Relaxed structures from a DFT study of the reaction CH2C* → CHC* + H* on Rh(111) precovered with 6.0 CO per nm²

They can include metastable forms and reference structures, such as a clean host or a free molecule. Learned potentials proposed many of the starting structures, and made any amorphous part.

A slab (C6O6Rh64), relaxed in rev-vdW-DF2 with the first 32 atoms held:
76
Lattice="10.7803 0 0 -5.3901 9.336 0 0 0 22.5" pbc="T T F"
Rh 0 1.556 6
Rh 2.695 1.556 6
Rh 5.39 1.556 6
Rh 8.085 1.556 6
Rh -1.347 3.89 6
Rh 1.347 3.89 6
Rh 4.043 3.89 6
Rh 6.738 3.89 6
Rh -2.695 6.224 6
Rh 0 6.224 6
Rh 2.695 6.224 6
Rh 5.39 6.224 6
Rh -4.043 8.558 6
Rh -1.348 8.558 6
Rh 1.348 8.558 6
Rh 4.043 8.558 6
Rh 1.347 0.778 8.2
Rh 4.043 0.778 8.2
Rh 6.738 0.778 8.2
Rh 9.433 0.778 8.2
Rh 0 3.112 8.2
Rh 2.695 3.112 8.2
Rh 5.39 3.112 8.2
Rh 8.085 3.112 8.2
Rh -1.347 5.446 8.2
Rh 1.347 5.446 8.2
Rh 4.043 5.446 8.2
Rh 6.738 5.446 8.2
Rh -2.695 7.78 8.2
Rh 0 7.78 8.2
Rh 2.695 7.78 8.2
Rh 5.39 7.78 8.2
Rh 1.34 2.332 10.349
Rh 5.4 0.003 10.356
Rh 8.08 0 10.368
Rh 4.053 2.337 10.358
Rh 6.736 2.339 10.374
Rh 9.428 2.335 10.367
Rh -0.009 4.677 10.365
Rh 2.694 4.682 10.367
Rh 5.385 4.676 10.366
Rh 8.082 4.668 10.366
Rh -4.042 7.001 10.367
Rh -1.36 7.002 10.363
Rh 1.352 7.003 10.37
Rh 4.043 7.004 10.373
Rh -2.7 9.331 10.353
Rh 5.383 9.331 10.369
Rh 5.324 1.536 12.517
Rh 0.041 1.592 12.518
Rh 2.683 1.565 12.514
Rh -1.368 3.858 12.583
Rh 1.334 3.874 12.592
Rh 4.036 3.874 12.587
Rh -2.682 6.242 12.584
Rh 2.65 6.215 12.581
Rh -4.068 8.587 12.587
Rh -1.354 8.587 12.582
Rh 1.34 8.599 12.581
Rh 8.08 1.566 12.67
Rh 6.731 3.896 12.674
Rh -0.006 6.227 12.66
Rh 5.381 6.236 12.65
Rh 4.036 8.561 12.669
C 5.359 4.652 14.048
C 1.356 5.405 14.031
C -1.371 7.037 14.003
C 8.102 3.137 14.082
C 5.412 7.807 14.072
C 2.666 9.333 14.055
O 5.232 4.604 15.219
O 1.443 5.364 15.207
O -1.469 7.087 15.18
O 5.52 7.856 15.244
O 2.548 9.261 15.227
O 8.21 3.201 15.253
